Relaxed structures from a DFT study of randomly placed Si atoms on Ti sites in Ti (P63/mmc); 12.0 per 100 lattice sites

They can include metastable forms, forms that only their symmetry keeps from distorting, and reference structures, such as a clean host or a free molecule. Many lattices were held, and may come from another functional. Learned potentials proposed many of the starting structures, and made any amorphous part.

A periodic cell (23 Si and 169 Ti atoms), relaxed in PBEsol with the lattice free:
192
Lattice="11.4283 0.0198 9.0931 -5.7084 -9.9143 9.0644 5.6974 -9.935 -9.0936" pbc="T T T"
Ti 5.831 -11.516 -5.656
Si 7.151 -9.118 -5.744
Ti 4.454 -9.084 -5.603
Ti 3.018 -13.168 -3.406
Ti 5.882 -13.191 -3.406
Ti 4.269 -10.74 -3.422
Ti 10.29 -10.728 -3.4
Ti 7.494 -10.57 -3.412
Ti 2.967 -8.261 -3.423
Ti 6.262 -8.221 -3.353
Ti 4.497 -5.9 -3.403
Si 8.962 -8.351 -3.34
Ti 2.798 -16.437 -1.15
Ti 5.719 -11.438 -1.178
Ti 1.339 -9.12 -1.25
Ti 7.201 -14.125 -1.098
Ti 4.277 -14.026 -1.127
Ti 1.44 -13.735 -1.077
Ti 8.529 -11.666 -1.07
Ti 2.914 -11.436 -1.116
Ti 4.422 -9.056 -1.116
Ti 8.59 -6.868 -1.117
Ti 2.851 -6.625 -1.134
Ti 4.222 -4.19 -1.15
Si 1.44 -4.145 -1.138
Si 11.236 -11.787 -1.027
Ti 10.101 -9.371 -1.048
Si 7.213 -9.213 -1.011
Ti 5.865 -6.75 -1.042
Si 12.8 -8.966 -0.93
Ti 1.363 -10.865 1
Ti 12.657 -10.828 1.042
Ti -0.017 -18.208 1.142
Ti 1.363 -15.555 1.092
Si 11.599 -13.334 1.127
Ti 5.64 -13.111 1.116
Si 4.29 -10.756 1.095
Ti 15.688 -10.784 1.078
Ti 2.827 -8.478 1.096
Ti 8.62 -8.542 1.117
Ti 14.247 -8.329 1.126
Ti -0.021 -8.233 1.11
Ti 4.365 -5.927 1.115
Ti 1.462 -5.783 1.099
Ti 10.056 -5.826 1.066
Ti 2.919 -3.398 1.096
Ti 0.156 -3.303 1.1
Ti 5.836 -3.337 1.106
Ti 2.744 -18.056 1.154
Ti 7.158 -15.732 1.225
Ti 4.223 -15.618 1.192
Si 8.368 -13.274 1.175
Si 0.008 -13.24 1.209
Ti 10.009 -11.252 1.212
Ti 7.113 -10.864 1.204
Ti 5.762 -8.436 1.248
Ti 1.481 -0.7 1.167
Ti 2.895 -13.121 1.26
Ti 11.466 -8.205 1.255
Ti 7.09 -5.84 1.338
Ti 4.145 -19.156 3.327
Ti 9.973 -13.924 3.303
Ti -0.058 -11.589 3.307
Ti 14.336 -11.509 3.327
Ti 10.105 -9.222 3.344
Ti 5.788 -1.724 3.333
Ti 0.083 -16.6 3.398
Ti 5.552 -16.648 3.415
Ti -1.415 -14.024 3.395
Ti 1.391 -13.989 3.435
Ti 7.016 -13.831 3.384
Ti 12.93 -13.816 3.396
Ti 2.799 -11.24 3.407
Ti 12.865 -9.172 3.442
Ti -1.534 -9.054 3.385
Ti 1.276 -9.076 3.377
Si 4.221 -9.028 3.409
Ti 2.965 -6.714 3.388
Ti 8.61 -6.668 3.36
Ti 0.01 -6.579 3.385
Ti 14.295 -6.598 3.352
Ti 4.514 -4.3 3.386
Ti 1.557 -4.191 3.395
Ti 9.896 -4.206 3.378
Si 7.18 -4.107 3.405
Ti -1.313 -4.033 3.37
Ti 2.955 -1.723 3.371
Ti 2.766 -16.661 3.506
Ti 8.62 -11.552 3.525
Si 11.415 -11.579 3.464
Ti 5.446 -11.387 3.502
Ti 7.088 -8.988 3.478
Si 5.67 -6.681 3.458
Ti 11.471 -6.559 3.459
Ti 8.637 -16.627 3.555
Ti 4.309 -14.256 3.671
Si 7.236 -0.901 5.363
Ti 6.913 -15.613 5.55
Si 8.569 -18.383 5.566
Si 10.011 -15.492 5.645
Si 5.761 -13.2 5.622
Ti 3.007 -12.993 5.61
Ti 12.866 -10.905 5.615
Ti -1.543 -10.701 5.634
Ti 2.712 -8.373 5.634
Ti 8.635 -8.345 5.648
Ti 7.014 -5.875 5.591
Ti -1.395 -5.698 5.647
Ti 8.527 -3.351 5.614
Si 4.343 -15.956 5.703
Ti 1.726 -15.612 5.726
Ti 12.79 -15.506 5.711
Ti 8.444 -13.349 5.663
Ti -2.881 -13.239 5.681
Ti 0.015 -13.204 5.67
Ti 11.289 -13.145 5.66
Ti 7.04 -10.751 5.714
Ti 1.323 -10.678 5.696
Ti 10.164 -10.657 5.661
Si 4.133 -10.621 5.702
Ti 5.501 -8.28 5.655
Ti -0.142 -8.23 5.702
Ti -3.003 -8.143 5.671
Ti 11.438 -8.135 5.692
Ti 1.475 -5.814 5.673
Ti 9.96 -5.804 5.706
Ti 12.974 -5.717 5.72
Ti 11.484 -3.359 5.704
Ti 2.979 -3.307 5.678
Ti 5.978 -18.232 5.796
Ti 4.311 -5.726 5.756
Ti 5.815 -3.188 5.765
Ti 8.516 -16.619 7.563
Ti 4.337 -14.261 7.681
Ti 8.183 -1.512 7.712
Ti 5.511 -11.662 7.761
Ti 8.624 -11.53 7.838
Si 11.433 -11.487 7.805
Ti 9.812 -19.057 7.894
Ti 11.328 -16.454 7.912
Ti 7.137 -13.961 7.931
Ti -3.011 -11.632 7.905
Ti -0.07 -11.577 7.898
Ti 2.788 -11.613 7.889
Ti 4.182 -9.122 7.902
Ti -4.414 -9.045 7.915
Si 5.653 -6.588 7.901
Ti 8.452 -6.596 7.93
Ti 7.057 -4.131 7.9
Ti 10.014 -4.062 7.93
Ti 11.346 -1.673 7.912
Ti 5.763 -16.617 7.953
Ti 1.463 -14.185 7.95
Ti 10.086 -13.886 8.025
Ti -1.547 -9.059 7.958
Ti 10.005 -9.074 7.958
Ti 1.371 -9.002 8.024
Ti 7.07 -8.955 7.951
Ti 2.903 -6.718 7.992
Ti -0.071 -6.547 7.966
Ti 11.422 -6.471 7.958
Ti 4.271 -4.136 8.147
Ti 9.975 -15.639 10.13
Ti 2.876 -13.379 10.133
Ti 5.615 -13.183 10.135
Ti 10.05 -10.88 10.098
Ti -1.403 -10.805 10.117
Ti 7.077 -10.701 10.109
Ti 4.245 -10.626 10.122
Ti 8.63 -3.272 10.141
Ti 7.177 -15.62 10.163
Ti 1.457 -10.636 10.173
Ti 8.535 -8.262 10.234
Ti -0.01 -8.207 10.249
Ti 5.59 -8.095 10.183
Ti 9.927 -5.765 10.214
Ti 7.02 -5.748 10.17
Ti 8.56 -13.144 10.273
Si 2.821 -8.202 10.263
Ti 4.194 -5.765 10.293
Ti 2.834 -11.697 12.292
Ti 5.653 -11.572 12.402
Ti 4.242 -9.058 12.399
Ti 7.118 -14.037 12.479
Ti 8.464 -11.47 12.478
Ti 1.474 -9.099 12.489
Ti 7.004 -8.979 12.495
Ti 8.539 -6.466 12.49
Ti 5.732 -6.417 12.537
Ti 4.203 -10.783 14.657
Ti 7.006 -10.622 14.722
Ti 5.412 -8.037 14.758

A periodic cell (23 Si and 169 Ti atoms), relaxed in PBEsol with the lattice free:
192
Lattice="-8.5255 9.8991 -4.5219 -2.8296 4.9516 13.5474 11.5013 10.0148 -0.0019" pbc="T T T"
Ti -5.779 11.675 -3.45
Ti -7.056 9.216 -3.378
Ti -4.263 13.897 -3.356
Ti 0.034 16.472 -3.368
Ti 1.404 19.098 -3.417
Si -2.803 11.614 -3.267
Ti -1.458 14.079 -3.343
Ti 2.935 16.657 -3.324
Ti -4.255 9.169 -3.046
Ti -2.574 3.17 -1.232
Ti -1.463 5.637 -1.187
Ti 4.575 10.698 -1.174
Ti 5.625 13.145 -1.172
Si -1.391 15.776 -1.205
Ti 0.063 18.125 -1.181
Ti -4.282 5.697 -1.057
Ti 1.421 5.971 -1.097
Ti -2.743 8.105 -1.069
Ti -0.022 8.414 -1.07
Ti 2.921 8.377 -1.061
Ti -6.921 10.721 -1.055
Ti 1.535 10.809 -1.148
Ti 7.311 11.031 -1.111
Ti -5.818 13.315 -1.076
Ti 2.887 13.344 -1.143
Ti 0.099 13.571 -1.054
Ti 4.458 15.684 -1.069
Ti 3.029 18.416 -1.114
Ti -1.625 10.662 -0.984
Ti -4.251 11.171 -1.045
Ti -2.575 13.341 -0.972
Ti 1.574 15.86 -1.044
Ti -5.735 8.095 -0.756
Ti 7.153 9.306 1.037
Ti -8.56 11.612 0.999
Ti 7.195 13.822 1.045
Ti -0.012 1.636 1.101
Ti -1.55 4.173 1.099
Ti 1.494 4.312 1.065
Si -7.256 9.237 1.095
Ti -4.209 9.433 1.069
Ti 2.953 11.625 1.09
Si 5.686 11.622 1.076
Si -5.804 11.708 1.09
Ti -0.081 11.696 1.053
Si 8.806 11.677 1.075
Ti -2.788 16.269 1.077
Ti -0.049 16.484 1.058
Ti 1.515 18.973 1.107
Ti -1.204 19.121 1.102
Ti -0.165 6.642 1.169
Ti -3.031 6.742 1.211
Ti 2.825 6.689 1.167
Ti 5.764 6.664 1.163
Si -1.462 9 1.174
Ti 1.264 9.165 1.22
Ti 4.381 9.202 1.151
Si -2.785 11.677 1.156
Ti -4.256 13.902 1.204
Ti 4.39 14.04 1.185
Ti -7.056 14.084 1.185
Si -1.253 14.081 1.229
Ti 1.546 14.144 1.2
Si 5.867 16.288 1.206
Ti 3.238 16.759 1.158
Ti -5.744 8.226 3.069
Ti 0.014 3.484 3.193
Ti -4.386 10.929 3.237
Si -1.528 5.784 3.262
Ti -1.367 10.647 3.272
Si -7.129 10.68 3.255
Ti 9.933 10.782 3.334
Ti 7.272 10.951 3.257
Ti -2.714 13.198 3.34
Ti -2.721 18.161 3.307
Ti 1.696 20.577 3.291
Ti -4.196 5.616 3.398
Ti 4.29 5.76 3.356
Ti 2.927 8.348 3.361
Ti -2.912 8.392 3.434
Ti 4.475 10.815 3.352
Ti 1.542 10.866 3.356
Ti -8.283 13.073 3.419
Ti 5.748 13.218 3.363
Ti 8.769 13.238 3.396
Ti 0.112 13.302 3.43
Si -5.573 13.358 3.448
Ti -1.367 15.654 3.356
Ti 1.618 15.814 3.369
Ti 0.211 18.122 3.434
Si 2.968 18.162 3.394
Ti 1.189 5.912 3.468
Ti -0.226 8.162 3.487
Ti 5.827 8.231 3.457
Ti 2.959 13.318 3.456
Ti -4.275 15.759 3.461
Ti 4.453 15.86 3.488
Ti 4.367 19.151 5.436
Ti -1.291 4.269 5.523
Si -4.432 9.169 5.513
Ti -2.866 11.369 5.548
Ti -5.83 11.592 5.459
Ti 2.858 6.679 5.623
Ti -2.547 6.758 5.564
Ti 1.396 9.107 5.613
Ti 4.323 9.134 5.635
Si -1.39 9.185 5.604
Ti -0.003 11.504 5.567
Ti 5.951 11.609 5.603
Si 8.736 11.606 5.577
Ti -4.226 13.916 5.639
Ti 2.958 16.693 5.647
Ti 6.053 16.728 5.6
Ti -4.269 19.018 5.637
Ti -1.337 19.026 5.583
Ti 0.188 21.53 5.591
Ti -8.584 11.611 5.693
Ti 2.947 11.65 5.667
Ti -1.408 13.985 5.687
Ti 7.258 14.006 5.659
Ti -6.968 14.103 5.699
Ti 1.615 14.097 5.71
Ti 4.399 14.073 5.724
Ti -9.926 14.163 5.657
Ti 0.071 16.415 5.664
Ti -2.772 16.536 5.674
Ti -5.745 16.641 5.717
Ti 1.604 19.086 5.686
Si 0.152 6.575 5.77
Ti -2.926 8.427 7.716
Ti -0.018 8.279 7.821
Ti -5.641 8.424 7.811
Ti -4.285 10.727 7.834
Ti -1.359 10.843 7.811
Ti 7.4 10.853 7.822
Ti 8.921 13.16 7.802
Ti 7.453 15.707 7.795
Ti 0.117 18.179 7.824
Ti -1.26 5.715 7.853
Ti 1.506 5.753 7.926
Ti 2.876 8.408 7.949
Ti -7.242 10.67 7.885
Ti 1.524 10.798 7.943
Ti 4.488 10.836 7.856
Ti -5.707 13.142 7.943
Ti -2.841 13.192 7.918
Ti 0.192 13.241 7.902
Si 2.986 13.257 7.924
Ti 4.423 15.707 7.89
Ti -5.746 18.124 7.943
Ti -2.746 18.226 7.902
Ti 3.118 18.158 7.937
Ti -1.234 20.707 7.898
Ti 0.178 23.27 7.889
Ti -8.497 13.342 8.002
Ti 5.749 13.252 7.954
Ti -1.362 15.719 7.99
Ti 1.675 15.736 7.951
Ti -4.266 15.762 7.979
Ti 1.538 20.789 7.976
Ti -7.066 15.663 8.095
Ti -1.434 9.24 10.026
Ti 7.257 14.064 10.032
Ti 5.904 16.601 10.006
Ti -2.758 6.735 10.111
Si -4.201 9.067 10.054
Si 1.437 9.152 10.133
Ti -5.686 11.412 10.124
Ti 2.928 11.566 10.092
Ti 1.534 14.026 10.123
Ti -1.247 19.045 10.119
Ti 1.605 18.988 10.092
Ti 0.049 6.66 10.205
Ti -2.922 11.578 10.19
Ti 0.035 11.565 10.209
Ti 5.844 11.554 10.176
Ti -1.366 14.023 10.174
Ti -4.286 14.148 10.2
Ti 4.269 14.112 10.221
Ti 0.232 16.574 10.174
Si 3.063 16.553 10.168
Ti 4.48 18.991 10.221
Ti -8.5 11.652 10.282
Ti -2.881 16.636 10.329
Ti -2.697 8.3 12.327
Ti 0.013 8.344 12.287
Si -1.411 5.843 12.406
Ti 1.495 10.669 12.44
Ti 4.385 10.755 12.437
Ti 2.888 13.123 12.399
Ti 5.824 13.218 12.393
Ti 7.294 15.691 12.357

A periodic cell (23 Si and 169 Ti atoms), relaxed in PBEsol with the lattice free:
192
Lattice="1.3839 -2.4973 13.636 -12.9006 -7.504 0.0445 7.0701 -12.3113 -4.5289" pbc="T T T"
Ti -2.955 -18.167 -3.381
Si -0.089 -13.271 -3.353
Ti 2.625 -12.998 -3.358
Ti 5.592 -13.034 -3.388
Ti -6.027 -18.009 -3.282
Ti -4.427 -15.701 -3.333
Ti -1.545 -15.672 -3.297
Ti 1.246 -15.672 -3.323
Ti 4.016 -10.706 -3.166
Ti -8.678 -11.659 -1.221
Si 5.638 -11.554 -1.22
Ti -1.17 -9.165 -1.181
Ti -7.207 -9.137 -1.201
Ti 1.599 -8.953 -1.24
Ti -4.496 -18.976 -1.12
Ti -3.07 -16.581 -1.077
Si -5.816 -16.393 -1.096
Ti -1.522 -14.065 -1.094
Ti -4.345 -14.044 -1.125
Ti 1.273 -14.032 -1.078
Ti -7.073 -13.935 -1.078
Ti 4.083 -13.7 -1.102
Ti -0.157 -11.689 -1.14
Si 2.527 -11.524 -1.092
Ti -2.872 -11.362 -1.12
Ti 4.434 -9.204 -1.07
Ti -4.339 -9.088 -1.061
Ti 3.128 -6.701 -1.119
Ti -2.862 -6.561 -1.068
Ti -0.095 -6.571 -1.105
Ti 1.35 -4.03 -1.124
Ti -0.058 -16.536 -0.999
Ti -5.569 -11.567 -0.923
Ti -6.044 -18.31 0.971
Ti 4.108 -10.893 1.035
Ti 1.486 -5.727 1.023
Ti -3.156 -13.084 1.135
Ti -10.02 -10.781 1.125
Ti -7.152 -10.833 1.113
Ti -5.759 -8.407 1.139
Ti -8.625 -8.337 1.141
Ti 0.063 -8.259 1.144
Ti -4.232 -5.734 1.131
Ti -2.944 -3.076 1.113
Ti -3.068 -18.238 1.236
Ti -4.491 -15.783 1.17
Ti -7.259 -15.717 1.195
Ti -1.668 -15.724 1.17
Si -5.798 -13.374 1.182
Ti -0.186 -13.252 1.233
Ti -8.517 -13.217 1.172
Ti 2.59 -13.093 1.19
Si 5.459 -13.126 1.202
Ti -1.545 -10.681 1.201
Si -4.208 -10.583 1.211
Ti 1.324 -10.575 1.162
Ti -11.502 -8.396 1.196
Ti 2.794 -8.262 1.224
Ti -2.804 -8.205 1.205
Ti -7.192 -5.874 1.186
Ti -1.461 -5.712 1.163
Ti -0.05 -3.275 1.22
Ti 1.379 -15.591 1.271
Ti 6.832 -14.139 3.311
Ti -5.631 -11.601 3.269
Ti -5.871 -16.67 3.351
Ti -4.414 -14.122 3.43
Ti -7.175 -14.024 3.425
Ti -1.589 -14.043 3.391
Ti 4.119 -13.977 3.424
Si 1.31 -13.901 3.401
Ti -2.907 -11.588 3.432
Ti 5.611 -11.59 3.362
Ti -7.167 -9.101 3.421
Si 1.354 -9.07 3.441
Ti 0.093 -6.66 3.358
Ti -5.652 -6.644 3.354
Si -2.822 -6.576 3.358
Ti 2.866 -6.619 3.372
Ti 1.39 -4.033 3.373
Ti -1.59 -18.962 3.486
Ti -2.887 -16.588 3.507
Ti 2.704 -16.318 3.51
Ti -8.678 -11.585 3.474
Ti -0.038 -11.479 3.459
Ti 2.668 -11.466 3.531
Ti 4.184 -9.17 3.462
Ti -10.067 -9.115 3.45
Ti -4.134 -8.997 3.507
Ti -1.353 -8.907 3.509
Ti -8.597 -6.657 3.476
Ti -4.224 -4.185 3.498
Ti -1.434 -4.215 3.49
Ti -4.384 -18.961 3.574
Ti -0.029 -16.25 3.564
Ti -0.249 -1.613 3.598
Ti -4.42 -15.895 5.648
Ti -7.179 -10.752 5.63
Ti 2.735 -8.327 5.627
Ti -4.251 -5.97 5.614
Ti 1.39 -5.726 5.596
Si 0.021 -3.429 5.596
Ti -4.489 -20.747 5.691
Ti -5.875 -18.169 5.724
Ti -0.194 -18.112 5.699
Ti 4.184 -15.863 5.748
Ti -7.237 -15.702 5.747
Ti -0.145 -13.39 5.699
Ti 2.616 -13.409 5.714
Ti -8.647 -13.346 5.73
Ti -2.917 -13.312 5.701
Ti -5.827 -13.227 5.68
Ti 5.619 -13.147 5.66
Ti -10.152 -10.797 5.726
Ti -4.34 -10.731 5.699
Ti -1.587 -10.691 5.706
Ti 1.26 -10.695 5.748
Ti -8.635 -8.325 5.724
Ti -5.761 -8.268 5.693
Ti -1.418 -5.821 5.72
Ti -2.668 -3.205 5.681
Si -2.966 -18.187 5.752
Ti -1.541 -15.746 5.823
Ti -11.62 -8.413 5.77
Si -2.813 -8.26 5.785
Ti 0.032 -8.218 5.792
Ti -7.176 -5.791 5.753
Si 1.314 -15.736 5.874
Ti 4.066 -10.86 5.926
Ti -4.283 -14.102 7.933
Si -1.539 -14.101 7.922
Si -7.176 -14.009 7.863
Si 2.576 -11.788 7.889
Ti -8.645 -11.68 7.948
Ti -4.28 -8.975 7.921
Ti 2.749 -6.64 7.897
Ti -2.845 -6.53 7.929
Si -1.554 -4.15 7.939
Ti 1.237 -4.13 7.863
Ti -4.336 -18.941 7.974
Ti -1.56 -18.922 7.982
Ti 0.033 -16.602 8.041
Ti -2.936 -16.544 7.986
Ti 7.021 -13.951 7.956
Ti 4.243 -13.834 8.014
Ti -2.872 -11.662 7.97
Ti -5.812 -11.623 7.961
Ti 5.765 -11.535 7.971
Ti 1.575 -9.272 8.041
Ti -10.047 -9.201 7.985
Ti -1.515 -9.179 7.97
Ti -7.195 -9.125 7.98
Ti 4.34 -8.802 8.018
Ti -5.805 -6.609 7.961
Ti -5.86 -16.361 8.084
Ti 2.767 -16.331 8.061
Ti 1.139 -14.176 8.071
Ti -0.085 -6.508 8.113
Ti -0.086 -11.773 8.154
Ti 4.107 -10.716 9.938
Ti -8.538 -13.448 10.114
Ti -5.785 -13.42 10.148
Ti -1.395 -15.598 10.244
Ti -2.786 -13.195 10.199
Ti 2.507 -13.106 10.237
Ti -7.274 -10.781 10.219
Ti -4.292 -10.745 10.179
Ti -5.823 -8.331 10.234
Ti -0.015 -8.284 10.215
Ti -2.877 -8.218 10.229
Si -1.563 -5.891 10.237
Ti -4.489 -5.777 10.247
Ti 1.434 -5.814 10.23
Ti -0.187 -3.631 10.194
Ti -5.896 -18.108 10.296
Ti -4.372 -15.673 10.307
Si -0.117 -13.245 10.333
Ti -10.169 -10.873 10.256
Si 1.454 -10.597 10.345
Ti -8.768 -8.305 10.276
Si -7.201 -15.807 10.363
Ti -1.363 -10.756 10.376
Ti 2.914 -8.306 10.368
Ti -8.702 -11.658 12.464
Ti -7.252 -9.174 12.513
Ti -4.353 -9.137 12.499
Ti -2.931 -6.392 12.484
Ti -0.202 -6.439 12.491
Ti 1.284 -4.128 12.549
Ti -10.16 -9.183 12.636
Ti -5.817 -6.766 12.559
Si -1.552 -3.996 12.602
